Relaxed structures: amorphous SiO2/HfO2 with an oxide layer of 50% Li and 50% Ra

Each slab has the added oxide between SiO2 below and HfO2 above. Learned potentials melted, quenched and relaxed it. DFT then relaxed only its middle, for up to 12 steps.

A slab (Hf24Li4O102Ra4Si24), relaxed in r2SCAN:
158
Lattice="10.5 0 0 0 10.5 0 0 0 29" pbc="T T F"
O 7.487 4.775 5.399
O 4.785 4.361 5.508
O 6.222 2.207 5.671
O 9.976 4.324 5.832
O 2.153 3.563 5.868
O 9.567 6.902 5.864
Si 6.265 3.812 5.957
O 1.538 8.068 6.084
O 0.274 1.742 6.158
Si 8.825 5.439 6.162
O 6.051 10.086 6.231
O 8.296 1.01 6.325
O 9.984 9.557 6.253
Si 0.625 3.317 6.402
Si 3.409 4.463 6.391
O 2.889 5.972 6.413
O 4.306 8.141 6.488
Si 10.488 8.053 6.602
Si 9.77 0.587 6.746
Si 6.728 1.001 6.655
Si 2.859 7.511 6.853
Si 5.507 8.925 7.234
O 6.395 3.799 7.578
O 8.242 5.737 7.648
O 6.797 7.999 7.672
O 3.838 4.085 7.925
O 0.604 3.731 7.957
O 6.477 1.127 8.283
O 0.049 7.833 8.254
O 9.853 0.628 8.352
O 2.609 7.785 8.436
Si 7.15 6.618 8.465
Si 5.287 4.387 8.587
O 4.895 9.647 8.553
O 5.663 5.964 8.653
Si 1.323 8.344 9.205
O 1.455 9.96 9.27
Si 5.653 0.298 9.411
Si 0.325 3.469 9.551
Si 0.181 0.383 9.698
O 5.535 3.735 10.02
O 9.341 4.079 9.971
O 7.591 6.999 9.956
O 0.542 1.934 10.077
O 4.729 1.299 10.258
O 1.369 4.264 10.529
O 6.689 10.14 10.522
O 1.503 7.792 10.726
O 9.809 10.113 10.775
Li 8.347 0.75 11.016
Li 8.852 8.422 10.952
Si 5.112 2.647 11.122
O 9.899 6.464 11.084
Li 3.863 7.485 11.139
Si 9.126 5.029 11.308
O 5.227 6.37 11.396
Si 6.745 6.644 11.388
O 3.796 3.167 11.875
O 7.656 5.352 11.857
O 4.599 9.084 11.877
Si 0.637 7.116 11.951
Si 6.164 9.415 11.95
Si 1.119 4.37 12.138
O 7.159 8.116 12.105
O 6.237 2.392 12.233
O 10.011 4.285 12.454
O 1.571 5.884 12.563
O 8.522 1.31 12.715
O 3.007 0.895 13.088
O 1.629 3.187 13.098
O 0.054 8.06 13.061
Si 3.127 2.482 13.182
O 6.291 10.482 13.168
Si 7.081 1.477 13.351
Ra 0.254 0.332 13.596
Hf 3.893 9.595 13.82
O 2.211 8.833 14.168
O 3.743 2.969 14.574
O 5.041 8.1 14.63
O 7.045 2.009 14.862
Hf 0.701 7.709 15.197
O 9.581 6.696 15.351
O 4.425 0.062 15.497
Ra 0.276 4.244 15.76
Ra 4.42 5.505 15.757
O 1.406 1.386 15.89
O 7.37 9.973 15.95
O 1.884 6.439 16.079
Li 8.621 8.296 16.091
Hf 3.425 1.817 16.248
Hf 5.679 8.943 16.286
O 0.089 9.256 16.33
Hf 7.109 1.241 16.788
O 5.288 2.385 17.072
O 9.202 1.29 17.295
O 2.684 3.436 17.25
O 7.282 7.836 17.424
Hf 0.554 0.41 17.494
O 9.061 4.139 17.614
O 6.143 4.94 17.678
O 4.708 7.791 17.669
O 2.847 0.352 17.769
O 5.583 10.391 17.89
Hf 7.915 5.786 18.203
O 9.75 6.826 18.384
Si 4.186 0.321 18.718
O 7.285 2.022 18.747
O 0.606 1.937 18.914
Ra 2.092 7.053 18.855
Hf 9.144 2.813 19.029
Hf 5.707 3.396 18.958
Hf 2.244 3.195 19.212
Hf 6.016 8.351 19.193
Hf 9.117 8.436 19.244
O 0.271 9.581 19.224
O 4.171 1.791 19.394
O 3.967 4.419 19.616
O 0.802 4.479 19.616
O 7.526 9.655 19.622
O 7.616 4.325 19.686
O 4.162 9.538 19.702
O 7.427 7.002 19.755
O 2.302 3.155 21.292
O 5.804 3.151 21.29
O 9.299 3.154 21.289
O 2.306 8.405 21.296
O 5.8 8.403 21.289
O 9.301 8.402 21.292
O 2.302 0.432 21.488
O 5.8 0.431 21.488
O 9.301 0.429 21.486
O 2.303 5.683 21.486
O 5.802 5.68 21.484
O 9.302 5.681 21.486
Hf 0.551 4.57 21.774
Hf 4.052 4.568 21.772
Hf 7.551 4.568 21.773
Hf 0.551 9.819 21.777
Hf 4.051 9.817 21.777
Hf 7.55 9.818 21.774
Hf 2.302 1.905 22.876
Hf 5.801 1.905 22.877
Hf 9.3 1.906 22.874
Hf 2.304 7.154 22.878
Hf 5.802 7.155 22.874
Hf 9.302 7.155 22.877
O 0.549 3.202 23.247
O 4.053 3.2 23.248
O 7.549 8.451 23.249
O 0.551 0.76 23.301
O 4.05 0.758 23.303
O 7.552 0.76 23.299
O 7.552 3.202 23.25
O 0.553 6.009 23.3
O 4.053 6.007 23.299
O 7.552 6.009 23.298
O 4.055 8.45 23.254
O 0.551 8.45 23.252

A slab (Hf24Li4O102Ra4Si24), relaxed in r2SCAN:
158
Lattice="10.5 0 0 0 10.5 0 0 0 29" pbc="T T F"
O 8.751 1.072 5.377
O 0.899 1.515 5.493
O 9.747 3.645 5.584
O 7.981 8.925 5.654
O 6.188 0.344 5.854
O 3.649 1.097 5.908
O 9.071 6.394 5.861
Si 9.928 2.061 5.964
Si 7.746 10.481 6.094
O 7.373 4.471 6.233
Si 8.949 4.845 6.366
Si 2.13 1.106 6.492
Si 8.864 7.868 6.536
O 10.311 8.581 6.615
Si 5.07 1.144 6.707
O 5.533 2.681 6.873
O 1.906 10.106 7.069
Si 6.373 3.944 7.383
O 9.815 1.931 7.593
O 2.064 2.247 7.625
O 8.029 0.079 7.7
O 5.334 5.141 7.724
Si 0.784 9.171 7.752
O 9.45 4.824 7.923
O 8.181 7.773 8.021
O 4.922 0.519 8.207
O 1.421 7.861 8.437
Si 9.256 0.728 8.532
O 7.304 3.575 8.677
O 10.433 10.126 8.764
O 3.167 4.187 8.874
Si 4.35 5.271 8.993
Si 2.384 2.801 9.089
O 3.718 6.763 9.072
Si 8.432 4.666 9.184
Si 2.638 7.905 9.509
O 3.23 9.415 9.468
Si 4.171 0.233 9.598
O 7.598 5.962 9.649
Si 8.051 7.518 9.621
O 3.253 1.592 9.89
O 8.698 1.252 9.96
O 1.079 2.947 10.002
O 6.859 8.421 10.215
O 5.146 4.646 10.289
O 9.491 4.524 10.384
O 9.469 7.678 10.447
O 1.724 7.717 10.827
O 5.199 10.399 10.806
Si 0.106 3.654 11.079
O 7.261 3.134 11.232
Si 5.859 8.977 11.409
Si 8.336 1.894 11.451
Si 0.237 7.928 11.461
Si 5.936 4.038 11.571
O 4.533 7.997 11.583
O 9.842 2.499 11.894
O 1.058 4.365 12.144
O 0.087 9.33 12.217
O 6.355 5.35 12.411
O 4.991 3.101 12.534
O 2.937 6.061 12.487
O 7.997 0.961 12.652
Ra 1.954 1.379 12.7
O 0.333 6.833 12.727
Li 8.553 9.726 12.69
O 6.646 9.093 12.765
Si 3.728 7.429 12.899
Si 1.468 5.663 13.044
O 2.731 8.497 13.568
Si 6.087 5.855 13.934
O 4.855 6.947 13.99
Li 7.503 8.188 14.074
Si 4.867 3.079 14.189
Hf 0.543 8.894 14.338
O 3.269 3.189 14.465
O 1.493 5.319 14.591
O 7.388 6.438 14.571
O 9.078 9.12 14.58
O 1.236 0.109 14.711
O 5.56 4.493 14.729
O 5.528 1.851 14.96
Ra 8.32 1.047 15.381
Ra 4.236 9.919 15.443
Hf 2.349 4.168 16.013
O 0.835 7.807 15.976
O 1.182 2.685 16.241
Li 5.912 4.314 16.552
Ra 8.583 7.038 16.76
O 5.857 8.364 16.809
O 3.918 3.489 17.224
O 0.422 5.328 17.394
O 3.187 5.845 17.445
O 10.174 0.27 17.564
O 6.426 0.552 17.579
O 6.272 5.781 17.616
Hf 1.482 7.091 17.67
O 3.232 0.839 17.756
O 3.063 8.464 17.849
Hf 1.044 1.693 17.947
O 6.823 3.159 17.888
Hf 4.85 7.251 17.98
Hf 5.054 2.003 18.091
Li 8.237 1.976 18.518
O 9.876 2.783 18.477
O 8.231 8.677 18.829
O 0.395 8.104 18.894
O 1.759 3.256 19.13
Hf 3.292 4.535 19.212
Hf 10.433 4.525 19.179
Hf 6.609 4.651 19.214
Hf 9.915 9.745 19.244
Hf 6.692 9.837 19.157
Hf 3.293 9.939 19.233
O 5.035 8.648 19.439
O 8.526 5.343 19.519
O 4.923 3.334 19.61
O 1.413 0.341 19.653
O 4.92 0.669 19.721
O 1.613 5.808 19.706
O 4.897 5.908 19.719
O 8.317 0.595 19.77
O 3.199 4.634 21.369
O 6.7 4.635 21.366
O 10.207 4.641 21.371
O 3.201 9.886 21.364
O 6.705 9.884 21.365
O 10.199 9.891 21.366
O 3.202 1.912 21.561
O 6.704 1.911 21.56
O 10.202 1.919 21.557
O 3.202 7.161 21.563
O 6.704 7.161 21.561
O 10.204 7.167 21.56
Hf 1.45 0.8 21.846
Hf 4.952 0.798 21.848
Hf 8.454 0.799 21.85
Hf 1.452 6.048 21.855
Hf 4.952 6.048 21.852
Hf 8.454 6.05 21.851
Hf 6.703 3.383 22.95
Hf 3.203 8.634 22.949
Hf 6.704 8.634 22.95
Hf 3.201 3.383 22.952
Hf 10.203 3.385 22.952
Hf 10.203 8.637 22.95
O 1.452 4.678 23.331
O 4.951 4.676 23.324
O 8.45 4.677 23.322
O 1.451 9.929 23.319
O 4.952 9.927 23.321
O 8.451 9.928 23.325
O 1.45 2.235 23.376
O 4.953 2.235 23.374
O 8.454 2.236 23.378
O 1.452 7.488 23.379
O 4.953 7.486 23.375
O 8.454 7.486 23.377

A slab (Hf24Li4O102Ra4Si24), relaxed in r2SCAN:
158
Lattice="10.5 0 0 0 10.5 0 0 0 29" pbc="T T F"
O 8.5 3.417 5.02
O 6.526 1.433 5.538
Si 7.221 2.867 5.939
O 3.839 0.305 6.108
O 5.876 3.805 6.152
Si 9.366 3.855 6.409
Si 5.399 0.698 6.504
O 0.466 3.497 6.629
O 9.153 5.465 6.561
O 6.089 9.77 6.772
O 1.533 9.385 6.959
Si 2.679 0.043 7.255
O 8.234 2.994 7.291
O 3.312 3.668 7.252
O 7.688 7.738 7.35
O 1.906 1.447 7.487
Si 4.943 3.433 7.463
Si 1.785 3.06 7.554
O 5.182 1.82 7.694
Si 8.811 6.591 7.682
O 10.291 7.312 7.874
Si 6.584 8.789 7.939
Si 1.046 8.331 8.138
O 5.672 4.279 8.642
O 2.461 7.602 8.581
O 5.242 8.067 8.562
O 3.459 9.999 8.601
O 8.081 5.749 8.88
O 7.314 9.8 8.988
O 1.367 3.552 9.05
Si 3.756 8.474 9.133
O 0.505 9.265 9.352
Si 6.874 4.905 9.567
O 7.412 3.644 10.483
Si 7.815 9.941 10.503
O 6.295 5.993 10.646
Si 1.149 3.483 10.665
O 3.801 8.147 10.701
O 8.814 8.697 10.838
Si 10.443 8.88 10.8
O 8.689 0.755 10.906
O 5.043 2.679 10.973
O 0.615 7.493 11.137
O 0.577 4.882 11.239
O 0.201 2.289 11.262
O 2.585 3.273 11.302
O 6.456 10.023 11.392
Si 6.409 3.14 11.669
O 3.393 0.787 11.832
O 0.336 10.1 11.798
Si 9.981 0.995 11.903
Si 3.755 2.398 11.951
Si 0.89 6.233 12.116
Si 3.641 7.51 12.175
Si 6.389 6.039 12.278
O 2.519 6.362 12.366
O 6.854 1.899 12.643
O 6.31 4.426 12.688
O 5.037 6.871 12.731
Si 6.47 0.312 12.808
O 7.618 6.608 13.113
O 3.29 8.792 13.118
Si 3.502 10.444 13.222
O 4.077 2.824 13.431
O 10.489 6.343 13.408
O 9.65 1.147 13.501
O 5.117 0.019 13.623
Li 9.062 5.142 13.615
Li 9.144 7.69 13.708
O 7.603 10.11 13.7
O 2.519 0.391 14.347
Si 8.843 0.211 14.665
O 9.481 9.287 15.1
Ra 2.145 2.905 15.251
Ra 6.23 3.196 15.279
O 9.178 4.166 15.33
Ra 6.116 8.095 15.255
Ra 1.642 8.899 15.717
O 8.148 1.141 15.809
Li 9.555 2.372 16.157
O 4.31 1.855 16.273
Si 9.41 5.387 16.324
O 0.404 6.052 16.329
O 0.565 1.128 16.358
O 8.228 6.508 16.362
O 4.024 7.1 16.477
Li 8.929 8.789 16.853
O 6.75 8.169 17.835
O 6.314 2.71 17.94
O 9.372 4.986 17.99
O 2.639 10.359 18.026
O 5.988 0.124 18.111
Hf 4.254 1.33 18.076
O 2.359 2.394 18.093
O 9.473 2.371 18.084
O 2.523 5.045 18.09
O 9.326 10.272 18.101
O 5.963 5.475 18.207
Hf 0.728 1.15 18.261
Hf 0.795 6.183 18.309
Hf 4.085 6.415 18.254
Hf 7.734 1.276 18.364
Hf 7.752 6.561 18.498
O 9.754 7.562 18.536
O 2.087 7.625 18.6
O 4.428 7.981 19.489
Hf 6.024 3.893 19.605
Hf 6.081 9.163 19.554
O 4.331 2.685 19.655
Hf 2.532 3.699 19.664
Hf 9.473 3.675 19.695
Hf 9.351 9.132 19.726
Hf 2.73 9.23 19.664
O 0.707 2.601 19.934
O 7.749 2.607 19.965
O 0.769 10.11 19.995
O 4.205 5.14 20.132
O 0.677 5.189 20.071
O 7.801 5.165 20.092
O 7.705 7.899 20.081
O 4.307 10.438 20.131
O 7.749 10.479 20.086
O 2.508 4.007 21.783
O 6.005 4.011 21.785
O 9.511 4.015 21.781
O 2.51 9.259 21.774
O 6.01 9.263 21.778
O 9.509 9.265 21.782
O 2.511 1.286 21.976
O 6.012 1.29 21.971
O 9.511 1.291 21.968
O 2.509 6.533 21.97
O 6.011 6.538 21.973
O 9.508 6.542 21.979
Hf 0.76 0.173 22.26
Hf 4.261 0.172 22.26
Hf 7.761 0.174 22.261
Hf 0.756 5.423 22.265
Hf 4.259 5.418 22.264
Hf 7.76 5.425 22.266
Hf 2.51 2.756 23.367
Hf 6.011 2.756 23.366
Hf 9.511 2.758 23.363
Hf 2.511 8.007 23.358
Hf 6.011 8.009 23.361
Hf 9.51 8.012 23.367
O 0.756 4.05 23.739
O 7.762 4.05 23.736
O 4.256 4.051 23.743
O 0.762 9.302 23.733
O 4.259 9.301 23.732
O 7.759 9.303 23.734
O 0.759 1.608 23.789
O 4.263 1.609 23.788
O 7.761 1.608 23.789
O 0.762 6.861 23.79
O 4.26 6.86 23.784
O 7.758 6.862 23.795

A slab (Hf24Li4O102Ra4Si24), relaxed in r2SCAN:
158
Lattice="10.5 0 0 0 10.5 0 0 0 29" pbc="T T F"
O 1.021 2.878 5.502
O 8.848 3.365 5.481
O 9.662 0.844 5.632
O 8.934 8.699 5.629
O 3.728 3.622 5.667
O 1.872 5.429 5.688
O 8.555 5.945 5.711
O 5.6 1.878 5.97
Si 10.038 2.383 6.021
O 6.349 4.383 5.963
Si 2.183 3.877 6.097
Si 7.954 4.515 6.228
O 3.03 7.819 6.316
Si 5.149 3.364 6.415
Si 9.135 7.288 6.431
Si 8.817 10.15 6.364
O 4.617 9.996 6.484
O 7.244 10.468 6.481
Si 1.817 6.752 6.644
O 0.26 7.228 6.608
Si 5.798 0.552 6.86
Si 4.233 8.568 7.151
O 5.679 7.827 7.346
O 10.024 2.492 7.649
O 2.139 3.711 7.718
O 8.171 4.303 7.843
O 8.223 7.359 7.789
O 9.385 9.998 7.865
O 4.959 3.397 8.043
O 2.187 6.271 8.155
O 5.723 0.973 8.442
Si 6.803 7.678 8.515
Si 9.48 3.697 8.591
O 0.044 4.913 8.694
O 3.749 8.803 8.665
O 1.15 9.013 8.662
Si 1.66 4.864 8.75
Si 10.202 9.527 9.146
Si 5.301 2.385 9.228
O 6.325 6.348 9.357
O 6.947 8.906 9.478
Si 2.504 9.154 9.55
Li 6.692 0.062 9.973
O 2.625 0.212 9.982
O 0.049 0.341 10.142
O 9.136 3.175 10.071
O 9.431 8.503 10.129
O 4.02 2.459 10.2
O 6.582 2.63 10.154
O 2.276 4.551 10.192
Si 1.409 0.717 10.937
Si 6.553 6.143 10.935
O 2.473 8.298 10.927
Si 2.876 3.279 11.002
Si 7.801 3.272 11.035
O 7.605 4.901 11.116
Li 9.404 5.71 11.171
O 1.624 2.278 11.274
Si 8.198 8.784 11.27
O 7.613 10.25 11.487
O 7.32 7.397 11.569
O 5.167 5.742 11.667
O 1.61 10.375 12.336
O 3.48 3.829 12.385
Si 2.187 8.831 12.436
O 7.959 2.665 12.471
Li 8.188 0.877 12.7
O 9.16 8.647 12.657
O 9.942 5.982 12.817
Si 4.449 5.025 12.932
O 1.112 7.962 13.202
Si 10.016 7.467 13.378
O 3.513 8.766 13.393
O 3.468 6.105 13.7
Li 7.818 3.923 13.955
O 5.498 4.444 14.009
Si 3.732 7.565 14.495
O 9.863 7.532 14.974
O 5.224 7.329 15.071
Ra 0.65 5.085 15.312
Ra 5.211 1.422 15.531
O 8.81 3.794 15.475
Ra 0.707 9.905 15.522
Hf 5.002 5.405 15.844
O 2.749 7.647 15.771
O 7.332 0.005 16.246
O 2.88 0.498 16.204
O 3.386 4.295 16.177
Ra 7.777 7.829 16.525
O 6.725 5.166 16.603
Hf 8.273 3.99 17.312
O 6.889 2.41 17.581
O 9.555 5.563 17.573
O 9.525 9.692 17.634
O 9.51 2.287 17.702
O 1.74 2.48 17.828
O 4.477 6.065 17.754
O 4.373 9.357 17.776
Hf 8.152 0.752 17.854
Hf 3.095 7.695 17.888
O 4.257 2.338 17.963
O 1.812 6.08 18.113
Hf 2.889 0.695 18.154
Hf 2.902 4.103 18.201
O 1.689 9.072 18.151
O 6.611 7.681 19.109
O 6.662 0.494 19.239
Hf 0.256 2.42 19.325
Hf 5.703 2.479 19.306
O 6.718 4.302 19.252
Hf 0.078 5.723 19.287
Hf 0.062 9.508 19.326
Hf 5.647 5.942 19.427
Hf 5.476 9.362 19.423
O 1.338 0.658 19.5
O 1.405 4.134 19.617
O 9.324 0.654 19.807
O 9.396 4.082 19.793
O 4.215 4.185 19.788
O 4.027 7.64 19.807
O 9.841 7.612 19.75
O 4.162 0.554 19.851
O 0.069 2.38 21.457
O 5.322 2.383 21.476
O 0.069 5.875 21.46
O 5.319 5.881 21.475
O 0.069 9.381 21.458
O 5.322 9.377 21.475
O 2.793 2.379 21.663
O 8.04 2.376 21.66
O 2.795 5.875 21.666
O 8.04 5.878 21.654
O 2.796 9.38 21.665
O 8.041 9.376 21.651
Hf 9.158 0.626 21.937
Hf 9.158 4.128 21.938
Hf 9.16 7.627 21.938
Hf 3.91 0.63 21.958
Hf 3.911 4.127 21.961
Hf 3.912 7.628 21.959
Hf 1.317 2.377 23.046
Hf 1.321 5.874 23.048
Hf 1.321 9.378 23.046
Hf 6.576 2.375 23.058
Hf 6.577 5.877 23.055
Hf 6.578 9.374 23.053
O 0.025 0.632 23.412
O 5.281 0.63 23.43
O 0.027 4.126 23.413
O 5.282 4.131 23.435
O 0.028 7.628 23.413
O 5.281 7.628 23.435
O 2.466 0.627 23.479
O 7.724 0.621 23.471
O 2.469 4.124 23.483
O 7.725 4.128 23.471
O 2.467 7.627 23.475
O 7.725 7.627 23.469

A slab (Hf24Li4O102Ra4Si24), relaxed in r2SCAN:
158
Lattice="10.5 0 0 0 10.5 0 0 0 29" pbc="T T F"
O 0.013 8.662 5.243
O 0.058 4.29 5.251
O 8.322 10.027 5.322
O 9.067 2.102 5.36
O 1.52 6.485 5.494
O 8.272 7.332 5.517
O 6.614 1.457 5.641
O 2.605 4.09 5.616
O 2.578 8.879 5.583
O 8.034 4.657 5.713
Si 9.26 3.594 5.92
Si 9.034 8.709 5.893
Si 8.101 0.973 5.996
Si 1.323 4.971 5.991
Si 1.286 8.006 5.971
O 4.821 10.1 6.006
O 4.25 2.17 6.1
O 4.728 7.453 6.137
O 4.949 4.838 6.439
Si 3.943 8.838 6.433
Si 5.319 1.043 6.496
Si 3.852 3.66 6.529
Si 8.076 6.075 6.52
Si 5.199 6.271 7.143
O 6.773 6.34 7.404
O 9.481 3.463 7.537
O 9.126 8.83 7.517
O 8.233 0.871 7.619
O 1.112 4.947 7.619
O 9.29 6.03 7.602
O 1.049 8.034 7.584
O 3.565 8.89 8.012
O 5.707 0.946 8.086
O 3.523 3.583 8.089
Si 10.117 4.784 8.241
Si 10.39 8.672 8.52
O 4.507 6.543 8.591
Si 7.152 0.854 8.838
O 1.491 1.993 8.865
O 0.255 10.169 8.961
Si 3.877 7.875 9.222
Si 2.666 3.061 9.347
O 7.11 9.976 9.701
Si 1.095 0.715 9.84
O 9.656 4.697 9.789
O 10.267 7.678 9.786
O 7.388 2.056 9.966
O 2.595 7.243 9.957
O 2.071 4.417 10.05
O 4.948 8.434 10.259
O 2.489 10.465 10.324
O 3.55 2.323 10.478
O 6.937 5.557 10.563
Li 9.837 2.72 10.687
Si 2.554 5.811 10.745
Si 5.994 9.522 10.825
Si 8.501 5.195 10.892
O 5.089 0.339 11.135
O 0.324 1.242 11.133
Si 3.553 0.865 11.245
O 4.083 5.517 11.275
Si 0.062 7.304 11.358
Si 7.159 2.598 11.537
Si 5.664 5.184 11.613
O 5.834 3.551 11.714
O 8.425 3.75 11.702
O 1.275 6.188 11.693
O 9.205 6.394 11.695
O 6.73 8.913 12.101
Li 1.268 10.25 12.191
O 0.26 8.593 12.252
O 2.965 0.825 12.713
O 7.392 1.595 12.724
Li 7.903 10.324 12.861
O 5.954 5.947 12.997
Hf 6.973 7.753 13.864
Li 4.545 6.169 14.267
Ra 1.8 2.499 14.368
O 8.406 6.627 14.374
O 7.92 9.359 14.48
Ra 8.122 4.199 14.764
Ra 10.382 8.209 14.828
O 3.166 5.092 14.853
O 5.592 7.505 15.319
O 0.822 0.285 15.526
O 0.004 4.089 15.628
Ra 6.444 0.567 15.924
Si 3.03 5.024 16.409
O 4.888 2.553 17.041
O 2.474 3.601 17.043
O 4.415 5.443 17.229
O 7.507 2.819 17.322
O 7.018 5.67 17.31
O 1.976 6.028 17.262
Hf 5.658 7.443 17.336
Hf 0.719 0.183 17.421
O 5.059 9.363 17.437
Hf 0.353 4.195 17.52
O 9.964 9.003 17.456
O 9.894 6.111 17.596
O 0.008 2.128 17.688
O 2.04 8.945 17.806
Hf 6.092 4.044 17.901
O 7.959 0.349 18.026
O 2.502 0.779 18.175
Hf 0.671 7.53 18.224
O 7.352 7.868 18.396
Hf 3.702 2.258 18.502
Hf 8.786 2.045 18.829
O 9.215 4.078 18.787
O 4.241 7.445 18.867
Hf 3.697 9.537 18.939
Hf 8.364 5.988 19.077
Hf 8.589 9.336 19.084
Hf 3.149 5.715 19.176
O 4.777 0.805 19.442
O 4.37 3.982 19.381
O 10.174 0.222 19.479
O 1.548 4.341 19.482
O 6.784 4.538 19.715
O 9.734 7.677 19.691
O 1.724 7.014 19.89
O 7.466 1.756 20.484
O 9.969 2.34 20.728
O 2.444 9.978 20.684
O 9.64 5.531 20.866
O 7.422 6.639 20.91
O 4.005 5.853 21.027
O 7.594 9.47 20.966
O 4.91 9.227 21.108
Hf 0.798 0.676 21.308
Hf 0.513 4.022 21.272
Hf 5.497 4.334 21.293
Hf 5.939 0.573 21.375
O 4.802 2.413 21.448
Hf 0.405 7.283 21.53
O 10.447 9.252 21.644
O 1.826 2.572 21.799
Hf 6.077 7.756 22.055
Hf 8.496 2.258 22.218
O 7.13 3.753 22.34
O 1.441 5.478 22.279
Hf 8.285 5.566 22.435
Hf 3.284 9.393 22.511
O 6.007 5.829 22.742
O 1.988 7.806 22.737
Hf 8.669 9.536 22.677
O 9.817 0.808 22.828
Hf 3.295 6.066 22.842
O 7.319 0.714 22.884
Hf 3.412 2.163 22.881
O 9.593 3.946 22.861
O 9.368 7.226 22.921
O 2.09 0.455 23.041
O 4.603 0.473 23.001
O 4.373 7.779 23.274
O 3.742 4.113 23.356
O 7.136 8.514 23.448

A slab (Hf24Li4O102Ra4Si24), relaxed in r2SCAN:
158
Lattice="10.5 0 0 0 10.5 0 0 0 29" pbc="T T F"
O 4.976 3.59 5.46
O 7.311 4.863 5.511
O 5.118 6.359 5.52
O 6.064 8.851 5.572
O 5.819 0.955 5.661
O 8.28 0.032 5.792
O 0.345 1.408 5.838
O 8.697 2.614 5.766
O 3.318 1.573 5.938
Si 5.746 4.946 5.976
Si 4.845 2.131 6.212
Si 5.002 7.804 6.25
O 3.46 8.271 6.175
Si 6.719 10.214 6.197
Si 9.296 1.217 6.342
Si 8.514 4.124 6.323
O 9.864 5.05 6.269
Si 1.825 1.175 6.516
O 1.703 10.051 6.521
O 1.164 7.209 6.727
Si 2.095 8.552 7.002
Si 0.31 5.913 7.301
O 5.679 4.941 7.609
O 5.481 2.404 7.722
O 1.847 2.175 7.804
O 7.958 3.794 7.82
O 5.318 7.782 7.849
O 6.62 9.999 7.834
O 9.252 0.925 7.971
O 1.253 4.799 8.033
Si 6.4 3.652 8.293
O 9.771 6.56 8.326
O 2.117 8.838 8.6
Si 1.799 3.466 8.782
Si 5.643 9.071 8.783
O 8.858 8.914 9
O 4.357 10.012 9.101
Si 8.93 0.04 9.341
O 3.18 4.104 9.401
Si 9.101 7.369 9.552
O 7.707 6.524 9.731
Si 2.896 9.714 9.684
O 6.387 3.574 9.877
O 2.26 0.638 9.987
O 0.861 2.894 9.98
O 5.059 6.002 10.048
O 7.6 0.407 10.234
O 6.096 8.424 10.185
O 10.187 0.431 10.31
Si 3.776 5.123 10.524
Si 6.347 6.855 10.515
Si 0.974 1.392 10.664
O 9.861 7.271 10.987
O 2.728 6.19 11.147
O 3.141 8.923 11.062
Si 5.78 3.299 11.335
O 5.639 1.716 11.572
O 4.383 4.066 11.619
Si 6.928 0.589 11.759
Li 4.379 0.047 12.01
Si 2.82 7.617 12.011
O 6.561 6.64 12.13
O 1.21 1.54 12.203
Li 8.663 2.936 12.307
O 6.904 3.974 12.322
O 6.082 9.908 12.391
Si 10.316 7.291 12.592
O 1.332 7.918 12.57
O 7.977 1.302 12.715
Li 5.651 8.254 12.99
O 3.917 7.587 13.135
Si 6.718 5.393 13.216
Li 1.149 3.012 13.291
O 0.094 5.792 13.254
O 9.421 8.158 13.557
O 9.757 3.341 13.683
Ra 10.163 0.202 13.829
O 8.133 5.485 13.987
Si 9.628 4.832 14.204
O 5.56 5.204 14.245
O 2.417 3.23 14.574
Ra 3.052 5.726 14.992
Ra 6.481 2.581 15.061
O 9.902 4.972 15.798
O 4.454 1.096 16.009
O 1.121 1.053 16.071
Hf 2.742 2.268 16.175
O 8.961 10.462 16.217
O 4.214 3.839 16.532
Ra 9.333 7.81 16.471
Hf 10.174 0.737 17.434
O 1.426 3.155 17.641
O 6.377 2.442 17.724
O 9.22 2.599 17.72
Hf 10.291 4.379 17.743
O 0.826 6.119 17.729
O 3.604 6.336 17.726
Hf 5.019 0.727 17.896
O 6.128 6.232 17.945
O 0.567 9.468 17.865
O 6.191 9.454 17.856
Hf 4.778 4.629 18.191
O 3.575 9.729 18.154
Hf 4.67 7.965 18.371
O 3.583 1.964 18.477
O 8.553 4.702 18.829
O 8.339 7.861 19.03
O 8.58 0.649 19.107
Hf 7.696 2.578 19.133
Hf 1.973 6.203 19.326
Hf 1.821 9.46 19.342
Hf 2.129 2.772 19.525
O 3.24 4.501 19.486
Hf 7.392 6.168 19.515
Hf 7.414 9.601 19.507
O 1.122 0.92 19.731
O 3.157 7.843 19.675
O 6.07 0.815 19.79
O 6.162 4.3 19.782
O 0.677 4.358 19.781
O 0.721 7.811 19.887
O 5.936 7.876 19.912
O 4.205 2.614 21.432
O 9.456 2.61 21.431
O 4.207 6.107 21.427
O 9.454 6.112 21.427
O 4.204 9.623 21.424
O 9.453 9.622 21.423
O 1.48 2.612 21.63
O 6.73 2.609 21.621
O 1.477 6.109 21.624
O 6.728 6.105 21.628
O 1.478 9.613 21.62
O 6.727 9.608 21.624
Hf 0.361 0.862 21.915
Hf 5.611 0.859 21.913
Hf 0.364 4.358 21.919
Hf 5.612 4.355 21.918
Hf 0.365 7.862 21.911
Hf 5.617 7.857 21.914
Hf 2.948 2.61 23.018
Hf 8.195 2.606 23.013
Hf 2.95 6.109 23.009
Hf 8.2 6.106 23.012
Hf 2.949 9.614 23.008
Hf 8.2 9.611 23.009
O 1.796 0.859 23.442
O 4.238 0.862 23.386
O 7.044 0.859 23.439
O 9.487 0.858 23.388
O 1.799 4.363 23.444
O 4.24 4.361 23.39
O 7.047 4.354 23.443
O 9.487 4.361 23.387
O 1.802 7.861 23.433
O 4.241 7.863 23.38
O 7.053 7.857 23.439
O 9.492 7.863 23.38
